Relaxed crystal structures

LiZr3Co8 (R3m), relaxed in r2SCAN:
{"group": "R3m", "cell": {"a": 4.855, "c": 23.757}, "sites": [["Li", "3a", 0, 0, 0], ["Zr", "3a", 0, 0, 0.1198], ["Zr", "3a", 0, 0, 0.5044], ["Zr", "3a", 0, 0, 0.6336], ["Co", "3a", 0, 0, 0.3159], ["Co", "3a", 0, 0, 0.816], ["Co", "9b", 0.1674, 0.8326, 0.3989], ["Co", "9b", 0.1669, 0.8331, 0.8996]]}
